Relaxed surfaces of BaSiN2 (Cmce)

Miller indices refer to the conventional cell with roughly a = 5.6 Å, b = 11.4 Å, c = 7.6 Å. A slab's termination, or an adsorbate's site, needn't be the most stable one. Unless it was free, the lattice is the bulk crystal's, which may come from another functional.

A (010) slab with CO added as an adsorbate (Ba8CN16OSi8), relaxed in RPBE with the first 18 atoms held:
34
Lattice="5.6807 0 0 0 7.6783 0 0 0 25.4615" pbc="T T F"
Ba 2.84 4.2 6.721
Ba 0 7.318 6.721
N 0 4.499 7.382
N 2.84 7.018 7.382
N 1.42 1.92 7.459
N 4.261 1.92 7.459
Si 2.84 1.043 7.958
Si 0 2.796 7.958
Si 0 4.926 9.135
Si 2.84 6.592 9.135
N 2.84 0.607 9.719
N 0 3.232 9.719
N 1.42 5.759 9.702
N 4.261 5.759 9.702
Ba 0 0.517 10.473
Ba 2.84 3.322 10.473
Ba 0 4.356 12.489
Ba 2.84 7.161 12.489
N 4.242 1.845 13.201
N 2.901 4.38 13.234
N 0.104 7.061 13.206
N 1.366 1.971 13.266
Si 5.67 1.062 13.831
Si 2.845 2.673 13.755
Si 3.003 4.934 14.911
Si 0.159 6.616 14.955
N 4.52 5.574 15.406
N 2.933 3.204 15.517
N 1.644 5.833 15.459
N 5.634 0.603 15.564
Ba 0.118 3.383 16.448
C 2.944 2.616 16.777
Ba 3.17 7.494 16.871
O 3.279 3.393 17.769

A (010) slab with CO added as an adsorbate (Ba8CN16OSi8), relaxed in RPBE with the first 18 atoms held:
34
Lattice="5.6807 0 0 0 7.6783 0 0 0 25.4615" pbc="T T F"
Ba 2.84 4.2 6.721
Ba 0 7.318 6.721
N 0 4.499 7.382
N 2.84 7.018 7.382
N 1.42 1.92 7.459
N 4.261 1.92 7.459
Si 2.84 1.043 7.958
Si 0 2.796 7.958
Si 0 4.926 9.135
Si 2.84 6.592 9.135
N 2.84 0.607 9.719
N 0 3.232 9.719
N 1.42 5.759 9.702
N 4.261 5.759 9.702
Ba 0 0.517 10.473
Ba 2.84 3.322 10.473
Ba 0 4.356 12.489
Ba 2.84 7.161 12.489
N 4.312 1.974 13.227
N 2.799 4.376 13.231
N 5.604 7.076 13.174
N 1.457 1.849 13.279
Si 5.676 1.071 13.825
Si 2.859 2.692 13.776
Si 2.717 4.937 14.904
Si 5.572 6.626 14.932
N 1.272 5.696 15.382
N 4.128 5.777 15.415
N 5.641 0.621 15.542
N 2.772 3.233 15.599
Ba 5.568 3.448 16.428
Ba 2.713 0.078 16.539
C 2.585 3.201 17.028
O 3.344 2.398 17.698

A (010) slab with CO added as an adsorbate (Ba8CN16OSi8), relaxed in RPBE with the first 18 atoms held:
34
Lattice="5.6807 0 0 0 7.6783 0 0 0 25.4615" pbc="T T F"
Ba 2.84 4.2 6.721
Ba 0 7.318 6.721
N 0 4.499 7.382
N 2.84 7.018 7.382
N 1.42 1.92 7.459
N 4.261 1.92 7.459
Si 2.84 1.043 7.958
Si 0 2.796 7.958
Si 0 4.926 9.135
Si 2.84 6.592 9.135
N 2.84 0.607 9.719
N 0 3.232 9.719
N 1.42 5.759 9.702
N 4.261 5.759 9.702
Ba 0 0.517 10.473
Ba 2.84 3.322 10.473
Ba 0 4.356 12.489
Ba 2.84 7.161 12.489
N 1.422 1.92 13.245
N 4.261 1.918 13.245
N 2.849 4.451 13.245
N 5.676 7.068 13.243
Si 0 1.093 13.822
Si 2.844 2.748 13.821
Si 2.838 4.874 15.002
Si 0.014 6.644 15
N 1.43 5.766 15.497
N 4.268 5.757 15.502
N 0.007 0.664 15.572
N 2.84 3.175 15.573
Ba 2.837 0.377 16.274
Ba 0.01 3.477 16.29
C 4.554 5.554 18.296
O 4.037 6.458 18.799

A (010) slab with CO added as an adsorbate (Ba8CN16OSi8), relaxed in RPBE with the first 18 atoms held:
34
Lattice="5.6807 0 0 0 7.6783 0 0 0 25.4615" pbc="T T F"
Ba 2.84 4.2 6.721
Ba 0 7.318 6.721
N 0 4.499 7.382
N 2.84 7.018 7.382
N 1.42 1.92 7.459
N 4.261 1.92 7.459
Si 2.84 1.043 7.958
Si 0 2.796 7.958
Si 0 4.926 9.135
Si 2.84 6.592 9.135
N 2.84 0.607 9.719
N 0 3.232 9.719
N 1.42 5.759 9.702
N 4.261 5.759 9.702
Ba 0 0.517 10.473
Ba 2.84 3.322 10.473
Ba 0 4.356 12.489
Ba 2.84 7.161 12.489
N 1.427 1.904 13.249
N 4.267 1.933 13.248
N 2.826 4.44 13.24
N 5.668 7.073 13.231
Si 5.677 1.088 13.821
Si 2.839 2.742 13.814
Si 2.823 4.892 14.989
Si 5.668 6.64 14.992
N 1.409 5.768 15.488
N 4.242 5.766 15.485
N 5.669 0.662 15.568
N 2.818 3.19 15.571
Ba 2.824 0.335 16.28
Ba 5.654 3.477 16.285
C 3.225 3.391 18.294
O 2.186 3.519 18.784

A (010) slab with H2O added as an adsorbate (Ba8H2N16OSi8), relaxed in RPBE with the first 18 atoms held:
35
Lattice="5.6807 0 0 0 7.6783 0 0 0 25.4615" pbc="T T F"
Ba 2.84 4.2 6.721
Ba 0 7.318 6.721
N 0 4.499 7.382
N 2.84 7.018 7.382
N 1.42 1.92 7.459
N 4.261 1.92 7.459
Si 2.84 1.043 7.958
Si 0 2.796 7.958
Si 0 4.926 9.135
Si 2.84 6.592 9.135
N 2.84 0.607 9.719
N 0 3.232 9.719
N 1.42 5.759 9.702
N 4.261 5.759 9.702
Ba 0 0.517 10.473
Ba 2.84 3.322 10.473
Ba 0 4.356 12.489
Ba 2.84 7.161 12.489
N 1.42 1.909 13.248
N 4.26 1.93 13.243
N 2.841 4.448 13.24
N 5.648 7.068 13.244
Si 5.671 1.092 13.822
Si 2.837 2.746 13.822
Si 2.813 4.877 14.989
Si 5.666 6.644 14.998
N 1.397 5.754 15.488
N 4.232 5.77 15.53
N 5.672 0.666 15.574
N 2.825 3.178 15.574
Ba 2.795 0.379 16.312
Ba 0.003 3.457 16.312
H 4.193 5.651 17.182
O 4.216 5.531 18.225
H 3.368 5.102 18.424
